Relaxed structures: P6/mmm TaB2(10-12) on P-3m1 SrMg2N2(10-11)

5 cells of TaB2(10-12) on 4 of SrMg2N2(10-11), with [4-2-2-3] along [1-210]; the film is strained by +3.4% and +1.6% in the plane and −0.9% along its normal. The learned potential PET-MAD placed the film on the substrate, for up to three pairs of terminations. DFT then relaxed up to 6 Å on each side of the interface, with the rest of the substrate held and the rest of the film rigid, and the same atoms of each slab alone.

The interface (80 B, 56 Mg, 56 N, 28 Sr and 40 Ta atoms), relaxed in r2SCAN+rVV10:
260
Lattice="-7.2053 0 0 0 -14.1214 0 0 0 44.8" pbc="T T F"
Mg -3.606 -11.346 7.233
Mg -0.004 -11.346 7.233
Mg -5.408 -4.285 7.233
Mg -1.805 -4.285 7.233
N -5.406 -10.405 7.74
N -1.804 -10.405 7.74
Sr -7.202 -8.206 7.695
Sr -3.6 -8.206 7.695
N -3.605 -3.344 7.74
N -0.002 -3.344 7.74
Sr -5.401 -1.145 7.695
Sr -1.798 -1.145 7.695
N -3.604 -13.306 8.144
N -0.002 -13.306 8.144
N -5.406 -6.245 8.144
N -1.803 -6.245 8.144
Mg -5.407 -12.379 8.825
Mg -1.805 -12.379 8.825
Mg -3.606 -5.318 8.825
Mg -0.003 -5.318 8.825
Mg -5.405 -9.897 9.819
Mg -1.802 -9.897 9.819
Mg -3.604 -2.837 9.819
Mg -0.001 -2.837 9.819
N -3.603 -8.95 10.51
N -0.001 -8.95 10.51
N -5.405 -1.889 10.51
N -1.802 -1.889 10.51
Sr -3.603 -13.992 10.7
Sr 0 -13.992 10.7
Sr -5.404 -6.932 10.7
Sr -1.802 -6.932 10.7
N -5.404 -11.894 10.879
N -1.802 -11.894 10.879
N -3.603 -4.833 10.879
N 0 -4.833 10.879
Mg -3.604 -10.938 11.518
Mg -0.001 -10.938 11.518
Mg -5.405 -3.877 11.518
Mg -1.802 -3.877 11.518
Mg -3.603 -8.533 12.652
Mg 0 -8.533 12.652
Mg -5.404 -1.472 12.652
Mg -1.801 -1.472 12.652
N -5.404 -7.57 13.337
N -1.801 -7.57 13.337
N -3.603 -0.509 13.337
N 0 -0.509 13.337
Sr -5.404 -12.575 13.483
Sr -1.801 -12.575 13.483
Sr -3.603 -5.515 13.483
Sr 0 -5.515 13.483
N -3.603 -10.52 13.63
N 0 -10.52 13.63
N -5.404 -3.459 13.63
N -1.801 -3.459 13.63
Mg -5.404 -9.557 14.316
Mg -1.801 -9.557 14.316
Mg -3.603 -2.497 14.316
Mg 0 -2.497 14.316
Mg -5.404 -7.154 15.45
Mg -1.801 -7.154 15.45
Mg -3.603 -0.094 15.45
Mg 0 -0.094 15.45
N -5.404 -13.252 16.135
N -1.801 -13.252 16.135
N -3.603 -6.191 16.135
N 0 -6.191 16.135
Sr -3.603 -11.197 16.282
Sr 0 -11.197 16.282
Sr -5.404 -4.136 16.282
Sr -1.801 -4.136 16.282
N -5.404 -9.142 16.429
N -1.801 -9.142 16.429
N -3.603 -2.081 16.429
N 0 -2.081 16.429
Mg -3.603 -8.178 17.114
Mg 0 -8.178 17.114
Mg -5.404 -1.118 17.114
Mg -1.801 -1.118 17.114
Mg -5.404 -12.836 18.249
Mg -1.801 -12.836 18.249
Mg -3.603 -5.776 18.249
Mg 0 -5.776 18.249
N -3.603 -11.873 18.934
N 0 -11.873 18.934
N -5.404 -4.812 18.934
N -1.801 -4.812 18.934
Sr -5.404 -9.818 19.081
Sr -1.801 -9.818 19.081
Sr -3.603 -2.757 19.081
Sr 0 -2.757 19.081
N -3.603 -7.763 19.228
N 0 -7.763 19.228
N -5.404 -0.702 19.228
N -1.801 -0.702 19.228
Mg -3.603 -13.861 19.913
Mg 0 -13.861 19.913
Mg -5.404 -6.8 19.913
Mg -1.801 -6.8 19.913
Mg -7.148 -11.443 21.004
Mg -3.595 -11.464 21.067
Mg -5.465 -4.378 21.09
Mg -1.792 -4.418 21.079
N -1.749 -10.511 21.526
N -3.596 -3.365 21.688
N -5.395 -10.5 21.86
Sr -7.153 -8.406 21.898
Sr -3.623 -8.332 21.865
N -0.082 -3.475 21.879
Sr -1.822 -1.421 21.851
N -7.124 -13.448 21.961
N -5.441 -6.404 21.991
N -1.791 -6.402 22.044
Sr -5.495 -1.329 21.982
N -3.565 -13.431 22.124
Mg -1.623 -12.621 22.643
Mg -3.642 -5.438 22.658
Mg -5.46 -12.451 22.786
Mg -0.003 -5.507 22.828
Mg -2.095 -10.318 23.442
Mg -3.842 -2.979 23.806
Mg -0.13 -3.061 24.028
Mg -5.136 -10.024 24.063
N -3.357 -9.083 24.307
N -5.588 -2.052 24.419
N -4 -4.858 24.526
N -1.684 -11.899 24.589
Sr -3.441 -13.743 24.741
Sr -1.592 -7.591 24.974
N -5.29 -11.86 25.128
N -6.636 -8.979 25.146
Sr -4.934 -6.961 25.058
N -1.92 -2.418 25.114
N -0.216 -5.206 25.155
Mg -2.26 -4.585 25.298
Sr -7.004 -0.179 25.407
Mg -0.109 -11.059 25.499
Mg -5.391 -3.819 25.734
Mg -2.875 -10.521 25.855
Ta -5.099 -11.59 27.135
Ta -6.525 -8.668 27.108
Ta -0.469 -5.621 27.148
Ta -2.122 -2.564 27.088
Ta -3.614 -0.053 27.522
B -1.344 -9.574 27.639
B -2.676 -6.676 27.568
B -7.143 -12.441 27.742
B -4.097 -3.868 27.706
B -5.652 -1.12 27.774
B -1.346 -7.788 27.918
B -2.718 -4.931 27.879
B -4.307 -2.199 27.897
B -5.818 -13.557 28.002
B -7.186 -10.706 27.99
Ta -3.515 -8.872 28.539
Ta -2.102 -11.707 28.637
Ta -4.904 -6.033 28.567
Ta -6.36 -3.209 28.635
Ta -0.65 -0.398 28.686
B -1.319 -4.243 28.939
B -5.687 -9.948 28.967
B -7.09 -7.105 28.976
B -4.282 -12.745 29.103
B -2.817 -1.435 29.108
B -4.285 -10.995 29.428
B -5.688 -8.18 29.387
B -7.103 -5.357 29.441
B -1.361 -2.53 29.445
B -2.829 -13.816 29.554
Ta -0.662 -9.228 29.907
Ta -2.07 -6.396 29.89
Ta -6.459 -12.058 29.982
Ta -3.521 -3.578 29.955
Ta -5.021 -0.768 30.033
B -4.276 -7.484 30.349
B -1.418 -13.106 30.441
B -2.865 -10.291 30.38
B -5.71 -4.669 30.383
B -7.181 -1.838 30.435
B -2.866 -8.544 30.804
B -4.282 -5.733 30.815
B -1.442 -11.36 30.859
B -5.734 -2.915 30.852
B -7.196 -0.085 30.883
Ta -5.051 -9.617 31.313
Ta -6.468 -6.803 31.316
Ta -0.708 -3.986 31.316
Ta -3.608 -12.423 31.352
Ta -2.155 -1.151 31.361
B -5.795 -13.509 31.824
B -0.031 -10.673 31.795
B -1.466 -7.858 31.781
B -2.892 -5.042 31.784
B -4.347 -2.216 31.821
B -0.045 -8.932 32.238
B -1.479 -6.12 32.234
B -5.813 -11.759 32.261
B -2.919 -3.298 32.256
B -4.366 -0.47 32.267
Ta -0.791 -12.828 32.717
Ta -2.232 -10.003 32.717
Ta -3.674 -7.179 32.717
Ta -5.115 -4.355 32.717
Ta -6.556 -1.531 32.717
B -2.977 -13.899 33.163
B -4.418 -11.075 33.163
B -5.859 -8.251 33.163
B -0.095 -5.426 33.163
B -1.536 -2.602 33.163
B -2.992 -12.145 33.618
B -4.433 -9.32 33.618
B -5.874 -6.496 33.618
B -0.11 -3.672 33.618
B -1.551 -0.847 33.618
Ta -5.154 -13.203 34.112
Ta -6.595 -10.379 34.112
Ta -0.831 -7.554 34.112
Ta -2.272 -4.73 34.112
Ta -3.713 -1.906 34.112
B -1.572 -11.447 34.541
B -3.013 -8.622 34.541
B -4.454 -5.798 34.541
B -5.895 -2.974 34.541
B -0.131 -0.149 34.541
B -0.115 -12.504 34.999
B -1.556 -9.68 34.999
B -2.997 -6.856 34.999
B -4.438 -4.031 34.999
B -5.879 -1.207 34.999
Ta -2.345 -13.593 35.417
Ta -3.786 -10.769 35.417
Ta -5.227 -7.944 35.417
Ta -6.668 -5.12 35.417
Ta -0.904 -2.296 35.417
B -5.927 -11.819 36.107
B -0.163 -8.995 36.107
B -1.604 -6.171 36.107
B -3.045 -3.346 36.107
B -4.486 -0.522 36.107
B -4.518 -12.895 36.544
B -5.959 -10.071 36.544
B -0.195 -7.246 36.544
B -1.636 -4.422 36.544
B -3.077 -1.598 36.544
Ta -6.776 -14 36.766
Ta -1.012 -11.175 36.766
Ta -2.453 -8.351 36.766
Ta -3.894 -5.527 36.766
Ta -5.335 -2.702 36.766
B -3.066 -12.186 37.316
B -4.507 -9.362 37.316
B -5.948 -6.537 37.316
B -0.184 -3.713 37.316
B -1.625 -0.889 37.316
B -1.622 -13.248 37.566
B -3.063 -10.424 37.566
B -4.504 -7.599 37.566
B -5.946 -4.775 37.566
B -0.181 -1.951 37.566

The strained slab of P6/mmm TaB2(10-12) alone (80 B and 40 Ta atoms), relaxed in r2SCAN+rVV10:
120
Lattice="-7.2053 0 0 0 -14.1214 0 0 0 24" pbc="T T F"
Ta -5.115 -11.405 6.932
Ta -6.556 -8.581 6.932
Ta -0.792 -5.756 6.932
Ta -2.233 -2.932 6.932
Ta -3.674 -0.108 6.932
B -5.952 -13.594 7.024
B -0.188 -10.77 7.023
B -1.629 -7.946 7.023
B -3.07 -5.122 7.023
B -4.512 -2.297 7.023
B -7.178 -12.435 7.185
B -1.414 -9.611 7.185
B -2.855 -6.787 7.185
B -4.296 -3.963 7.185
B -5.737 -1.138 7.185
Ta -2.113 -11.718 8.12
Ta -3.554 -8.894 8.12
Ta -4.995 -6.07 8.12
Ta -6.436 -3.246 8.12
Ta -0.672 -0.421 8.12
B -4.266 -12.765 8.595
B -5.707 -9.94 8.595
B -7.148 -7.116 8.595
B -1.384 -4.292 8.595
B -2.825 -1.468 8.595
B -2.834 -13.844 9.022
B -4.275 -11.019 9.022
B -5.716 -8.195 9.022
B -7.157 -5.371 9.022
B -1.393 -2.547 9.022
Ta -6.466 -12.076 9.507
Ta -0.702 -9.252 9.507
Ta -2.143 -6.428 9.507
Ta -3.584 -3.603 9.507
Ta -5.025 -0.779 9.507
B -1.43 -13.142 9.93
B -2.871 -10.318 9.93
B -4.312 -7.493 9.93
B -5.753 -4.669 9.93
B -7.194 -1.845 9.93
B -1.442 -11.391 10.364
B -2.883 -8.567 10.364
B -4.324 -5.742 10.364
B -5.765 -2.918 10.364
B 0 -0.094 10.364
Ta -3.628 -12.466 10.866
Ta -5.069 -9.642 10.866
Ta -6.51 -6.817 10.866
Ta -0.746 -3.993 10.866
Ta -2.187 -1.169 10.866
B -5.819 -13.525 11.326
B -0.055 -10.701 11.326
B -1.496 -7.877 11.326
B -2.937 -5.052 11.326
B -4.378 -2.228 11.326
B -5.835 -11.786 11.786
B -0.071 -8.961 11.786
B -1.512 -6.137 11.786
B -2.953 -3.313 11.786
B -4.394 -0.488 11.786
Ta -0.817 -12.848 12.252
Ta -2.258 -10.024 12.252
Ta -3.699 -7.199 12.252
Ta -5.14 -4.375 12.252
Ta -6.581 -1.551 12.252
B -3.003 -13.92 12.698
B -4.444 -11.095 12.698
B -5.885 -8.271 12.698
B -0.121 -5.447 12.698
B -1.562 -2.622 12.698
B -3.018 -12.165 13.154
B -4.459 -9.341 13.154
B -5.9 -6.516 13.154
B -0.135 -3.692 13.154
B -1.576 -0.868 13.154
Ta -5.18 -13.223 13.648
Ta -6.621 -10.399 13.648
Ta -0.856 -7.575 13.648
Ta -2.297 -4.75 13.648
Ta -3.739 -1.926 13.648
B -1.597 -11.467 14.077
B -3.039 -8.643 14.077
B -4.48 -5.818 14.077
B -5.921 -2.994 14.077
B -0.156 -0.17 14.077
B -0.141 -12.524 14.535
B -1.582 -9.7 14.535
B -3.023 -6.876 14.535
B -4.464 -4.052 14.535
B -5.905 -1.227 14.535
Ta -2.371 -13.613 14.953
Ta -3.812 -10.789 14.953
Ta -5.253 -7.965 14.953
Ta -6.694 -5.14 14.953
Ta -0.93 -2.316 14.953
B -5.953 -11.84 15.643
B -0.188 -9.015 15.643
B -1.629 -6.191 15.643
B -3.071 -3.367 15.643
B -4.512 -0.542 15.643
B -4.544 -12.915 16.08
B -5.985 -10.091 16.08
B -0.221 -7.267 16.08
B -1.662 -4.442 16.08
B -3.103 -1.618 16.08
Ta -6.802 -14.02 16.301
Ta -1.037 -11.196 16.301
Ta -2.478 -8.371 16.301
Ta -3.92 -5.547 16.301
Ta -5.361 -2.723 16.301
B -3.092 -12.206 16.852
B -4.533 -9.382 16.852
B -5.974 -6.558 16.852
B -0.21 -3.733 16.852
B -1.651 -0.909 16.852
B -1.648 -13.268 17.102
B -3.089 -10.444 17.102
B -4.53 -7.62 17.102
B -5.971 -4.795 17.102
B -0.207 -1.971 17.102

The interface (80 B, 56 Mg, 56 N, 28 Sr and 40 Ta atoms), relaxed in r2SCAN+rVV10:
260
Lattice="-7.2053 0 0 0 -14.1214 0 0 0 43.2" pbc="T T F"
Mg -3.606 -11.346 6.508
Mg -0.004 -11.346 6.508
Mg -5.408 -4.285 6.508
Mg -1.805 -4.285 6.508
N -5.406 -10.405 7.016
N -1.804 -10.405 7.016
Sr -7.202 -8.206 6.97
Sr -3.6 -8.206 6.97
N -3.605 -3.344 7.016
N -0.002 -3.344 7.016
Sr -5.401 -1.145 6.97
Sr -1.798 -1.145 6.97
N -3.604 -13.306 7.42
N -0.002 -13.306 7.42
N -5.406 -6.245 7.42
N -1.803 -6.245 7.42
Mg -5.407 -12.379 8.1
Mg -1.805 -12.379 8.1
Mg -3.606 -5.318 8.1
Mg -0.003 -5.318 8.1
Mg -5.405 -9.897 9.095
Mg -1.802 -9.897 9.095
Mg -3.604 -2.837 9.095
Mg -0.001 -2.837 9.095
N -3.603 -8.95 9.785
N -0.001 -8.95 9.785
N -5.405 -1.889 9.785
N -1.802 -1.889 9.785
Sr -3.603 -13.992 9.975
Sr 0 -13.992 9.975
Sr -5.404 -6.932 9.975
Sr -1.802 -6.932 9.975
N -5.404 -11.894 10.154
N -1.802 -11.894 10.154
N -3.603 -4.833 10.154
N 0 -4.833 10.154
Mg -3.604 -10.938 10.793
Mg -0.001 -10.938 10.793
Mg -5.405 -3.877 10.793
Mg -1.802 -3.877 10.793
Mg -3.603 -8.533 11.927
Mg 0 -8.533 11.927
Mg -5.404 -1.472 11.927
Mg -1.801 -1.472 11.927
N -5.404 -7.57 12.612
N -1.801 -7.57 12.612
N -3.603 -0.509 12.612
N 0 -0.509 12.612
Sr -5.404 -12.575 12.759
Sr -1.801 -12.575 12.759
Sr -3.603 -5.515 12.759
Sr 0 -5.515 12.759
N -3.603 -10.52 12.906
N 0 -10.52 12.906
N -5.404 -3.459 12.906
N -1.801 -3.459 12.906
Mg -5.404 -9.557 13.591
Mg -1.801 -9.557 13.591
Mg -3.603 -2.497 13.591
Mg 0 -2.497 13.591
Mg -5.404 -7.154 14.726
Mg -1.801 -7.154 14.726
Mg -3.603 -0.094 14.726
Mg 0 -0.094 14.726
N -5.404 -13.252 15.411
N -1.801 -13.252 15.411
N -3.603 -6.191 15.411
N 0 -6.191 15.411
Sr -3.603 -11.197 15.558
Sr 0 -11.197 15.558
Sr -5.404 -4.136 15.558
Sr -1.801 -4.136 15.558
N -5.404 -9.142 15.705
N -1.801 -9.142 15.705
N -3.603 -2.081 15.705
N 0 -2.081 15.705
Mg -3.603 -8.178 16.39
Mg 0 -8.178 16.39
Mg -5.404 -1.118 16.39
Mg -1.801 -1.118 16.39
Mg -5.404 -12.836 17.524
Mg -1.801 -12.836 17.524
Mg -3.603 -5.776 17.524
Mg 0 -5.776 17.524
N -3.603 -11.873 18.209
N 0 -11.873 18.209
N -5.404 -4.812 18.209
N -1.801 -4.812 18.209
Sr -5.404 -9.818 18.357
Sr -1.801 -9.818 18.357
Sr -3.603 -2.757 18.357
Sr 0 -2.757 18.357
N -3.603 -7.763 18.503
N 0 -7.763 18.503
N -5.404 -0.702 18.503
N -1.801 -0.702 18.503
Mg -3.603 -13.861 19.188
Mg 0 -13.861 19.188
Mg -5.404 -6.8 19.188
Mg -1.801 -6.8 19.188
Mg -7.196 -11.451 20.314
Mg -3.634 -11.455 20.338
Mg -5.373 -4.387 20.304
Mg -1.814 -4.391 20.319
N -5.415 -10.496 20.945
N -3.604 -3.422 20.929
N -1.807 -10.566 21.043
N -7.196 -3.468 20.987
Sr -3.588 -8.377 21.146
Sr 0.001 -8.405 21.148
Sr -1.775 -1.366 21.159
Sr -5.456 -1.349 21.164
N -0.014 -13.428 21.307
N -5.371 -6.392 21.298
N -1.8 -6.393 21.325
N -3.617 -13.439 21.352
Mg -1.794 -12.539 21.907
Mg -7.17 -5.475 21.887
Mg -5.454 -12.514 22.041
Mg -3.602 -5.418 22.042
Mg -5.413 -10.002 22.952
Mg -3.604 -2.982 22.952
Mg -1.786 -10.035 23.093
Mg -0.03 -3.014 23.092
N -7.197 -9.097 23.62
N -1.819 -1.982 23.633
N -3.591 -9.092 23.658
N -5.454 -1.975 23.69
N -7.184 -5.073 23.906
Sr -3.687 -0.08 24.01
N -5.406 -11.952 24.089
Sr -1.76 -7.125 24.122
N -3.601 -4.764 24.089
Sr -5.233 -7.106 24.254
Sr -0.095 -0.137 24.423
N -1.817 -11.896 24.518
Mg -3.774 -10.893 24.714
Mg -7.03 -10.879 24.814
Mg -5.105 -3.584 25.031
Mg -2.134 -3.533 25.042
B -0.042 -4.859 25.217
B -2.023 -11.902 25.974
B -0.775 -9.045 26.491
B -6.529 -6.269 26.557
B -3.609 -0.577 26.601
B -2.223 -13.67 26.822
B -6.574 -7.976 26.829
B -0.776 -10.721 26.899
B -5.167 -5.321 26.942
B -3.593 -2.234 26.911
Ta -4.316 -12.599 27.298
Ta -2.866 -9.731 27.378
Ta -1.453 -7 27.446
Ta -0.044 -4.182 27.351
Ta -5.693 -1.275 27.375
B -0.749 -0.225 27.531
B -6.545 -11.495 27.614
B -5.128 -8.689 27.602
B -3.665 -5.885 27.6
B -2.215 -3.038 27.584
B -6.549 -13.263 28.017
B -5.141 -10.428 28.031
B -0.767 -1.97 28.022
B -3.71 -7.626 28.059
B -2.257 -4.812 28.07
Ta -4.429 -3.754 28.543
Ta -1.534 -12.195 28.58
Ta -0.093 -9.395 28.721
Ta -2.934 -0.874 28.725
Ta -5.901 -6.58 28.756
B -3.726 -11.135 29.047
B -5.17 -13.94 29.08
B -2.314 -8.313 29.138
B -0.861 -5.47 29.127
B -6.585 -2.658 29.056
B -3.738 -12.873 29.551
B -2.31 -10.067 29.574
B -0.87 -7.242 29.598
B -6.616 -4.411 29.595
B -5.17 -1.593 29.559
Ta -5.902 -11.826 30.04
Ta -3.038 -6.169 30.046
Ta -1.588 -3.349 30.037
Ta -0.135 -0.529 30.033
Ta -4.476 -9.012 30.061
B -2.315 -13.562 30.496
B -0.898 -10.766 30.498
B -6.662 -7.94 30.536
B -5.217 -5.101 30.508
B -3.775 -2.291 30.489
B -0.887 -12.507 30.919
B -3.782 -4.034 30.916
B -6.663 -9.686 30.968
B -5.216 -6.863 30.983
B -2.324 -1.208 30.968
Ta -3.081 -11.443 31.395
Ta -1.638 -8.63 31.409
Ta -0.194 -5.791 31.424
Ta -5.972 -2.959 31.405
Ta -4.513 -0.141 31.391
B -6.712 -13.199 31.879
B -5.271 -10.374 31.879
B -3.83 -7.55 31.879
B -2.389 -4.726 31.879
B -0.948 -1.902 31.879
B -5.292 -12.126 32.339
B -3.851 -9.301 32.339
B -2.41 -6.477 32.339
B -0.969 -3.653 32.339
B -6.733 -0.829 32.339
Ta -1.712 -13.881 32.811
Ta -0.27 -11.057 32.811
Ta -6.035 -8.232 32.811
Ta -4.594 -5.408 32.811
Ta -3.152 -2.584 32.811
B -3.897 -12.811 33.273
B -2.456 -9.987 33.273
B -1.015 -7.163 33.273
B -6.779 -4.338 33.273
B -5.338 -1.514 33.273
B -2.463 -11.744 33.719
B -1.022 -8.92 33.719
B -6.787 -6.096 33.719
B -5.346 -3.271 33.719
B -3.905 -0.447 33.719
Ta -6.072 -13.507 34.162
Ta -4.631 -10.683 34.162
Ta -3.189 -7.859 34.162
Ta -1.748 -5.034 34.162
Ta -0.307 -2.21 34.162
B -1.052 -12.436 34.639
B -6.817 -9.611 34.639
B -5.376 -6.787 34.639
B -3.935 -3.963 34.639
B -2.494 -1.139 34.639
B -6.815 -11.37 35.077
B -5.373 -8.546 35.077
B -3.932 -5.721 35.077
B -2.491 -2.897 35.077
B -1.05 -0.073 35.077
Ta -3.245 -13.128 35.536
Ta -1.804 -10.304 35.536
Ta -0.363 -7.479 35.536
Ta -6.127 -4.655 35.536
Ta -4.686 -1.831 35.536
B -5.419 -13.834 36.443
B -5.285 -12.127 36.418
B -3.978 -11.01 36.443
B -3.844 -9.303 36.418
B -2.537 -8.185 36.443
B -2.403 -6.479 36.418
B -1.096 -5.361 36.443
B -0.962 -3.654 36.418
B -6.86 -2.537 36.443
B -6.726 -0.83 36.418
Ta -0.319 -12.776 36.757
Ta -6.083 -9.952 36.757
Ta -4.642 -7.128 36.757
Ta -3.201 -4.304 36.757
Ta -1.76 -1.479 36.757

The strained slab of P6/mmm TaB2(10-12) alone (80 B and 40 Ta atoms), relaxed in r2SCAN+rVV10:
120
Lattice="-7.2053 0 0 0 -14.1214 0 0 0 24" pbc="T T F"
B -2.238 -11.842 6.857
B -0.797 -9.018 6.857
B -6.561 -6.194 6.857
B -5.12 -3.37 6.857
B -3.679 -0.545 6.857
B -2.25 -13.598 7.129
B -0.808 -10.773 7.129
B -6.573 -7.949 7.129
B -5.132 -5.125 7.129
B -3.691 -2.3 7.129
Ta -4.313 -12.585 7.692
Ta -2.872 -9.761 7.692
Ta -1.431 -6.936 7.692
Ta -7.195 -4.112 7.692
Ta -5.754 -1.288 7.692
B -6.573 -11.483 7.949
B -5.132 -8.658 7.949
B -3.691 -5.834 7.949
B -2.25 -3.01 7.949
B -0.809 -0.186 7.949
B -6.6 -13.231 8.38
B -5.159 -10.407 8.38
B -3.718 -7.583 8.38
B -2.277 -4.758 8.38
B -0.835 -1.934 8.38
Ta -1.537 -12.182 9.041
Ta -0.096 -9.358 9.041
Ta -5.86 -6.534 9.041
Ta -4.419 -3.709 9.041
Ta -2.978 -0.885 9.041
B -5.196 -13.918 9.437
B -3.755 -11.093 9.437
B -2.313 -8.269 9.437
B -0.872 -5.445 9.437
B -6.637 -2.621 9.437
B -3.755 -12.855 9.895
B -2.314 -10.031 9.895
B -0.873 -7.207 9.895
B -6.637 -4.383 9.895
B -5.196 -1.558 9.895
Ta -5.929 -11.793 10.384
Ta -4.488 -8.969 10.384
Ta -3.047 -6.145 10.384
Ta -1.606 -3.321 10.384
Ta -0.165 -0.496 10.384
B -2.351 -13.551 10.858
B -0.91 -10.726 10.858
B -6.674 -7.902 10.858
B -5.233 -5.078 10.858
B -3.792 -2.253 10.858
B -0.907 -12.478 11.297
B -6.671 -9.653 11.297
B -5.23 -6.829 11.297
B -3.789 -4.005 11.297
B -2.348 -1.181 11.297
Ta -3.095 -11.413 11.747
Ta -1.654 -8.589 11.747
Ta -0.213 -5.764 11.747
Ta -5.978 -2.94 11.747
Ta -4.536 -0.116 11.747
B -6.726 -13.168 12.221
B -5.285 -10.343 12.221
B -3.843 -7.519 12.221
B -2.402 -4.695 12.221
B -0.961 -1.87 12.221
B -5.306 -12.095 12.681
B -3.865 -9.27 12.681
B -2.424 -6.446 12.681
B -0.983 -3.622 12.681
B -6.747 -0.797 12.681
Ta -1.725 -13.85 13.153
Ta -0.284 -11.025 13.153
Ta -6.048 -8.201 13.153
Ta -4.607 -5.377 13.153
Ta -3.166 -2.553 13.153
B -3.91 -12.78 13.616
B -2.469 -9.956 13.616
B -1.028 -7.131 13.616
B -6.792 -4.307 13.616
B -5.351 -1.483 13.616
B -2.477 -11.713 14.061
B -1.036 -8.889 14.061
B -6.8 -6.064 14.061
B -5.359 -3.24 14.061
B -3.918 -0.416 14.061
Ta -6.085 -13.476 14.504
Ta -4.644 -10.652 14.504
Ta -3.203 -7.827 14.504
Ta -1.762 -5.003 14.504
Ta -0.321 -2.179 14.504
B -1.066 -12.405 14.981
B -6.83 -9.58 14.981
B -5.389 -6.756 14.981
B -3.948 -3.932 14.981
B -2.507 -1.107 14.981
B -6.828 -11.339 15.419
B -5.387 -8.515 15.419
B -3.946 -5.69 15.419
B -2.505 -2.866 15.419
B -1.064 -0.042 15.419
Ta -3.259 -13.097 15.878
Ta -1.817 -10.272 15.878
Ta -0.376 -7.448 15.878
Ta -6.141 -4.624 15.878
Ta -4.7 -1.8 15.878
B -5.432 -13.803 16.785
B -5.299 -12.096 16.76
B -3.991 -10.978 16.785
B -3.857 -9.272 16.76
B -2.55 -8.154 16.785
B -2.416 -6.447 16.76
B -1.109 -5.33 16.785
B -0.975 -3.623 16.76
B -6.873 -2.506 16.785
B -6.74 -0.799 16.76
Ta -0.332 -12.745 17.099
Ta -6.096 -9.921 17.099
Ta -4.655 -7.097 17.099
Ta -3.214 -4.272 17.099
Ta -1.773 -1.448 17.099
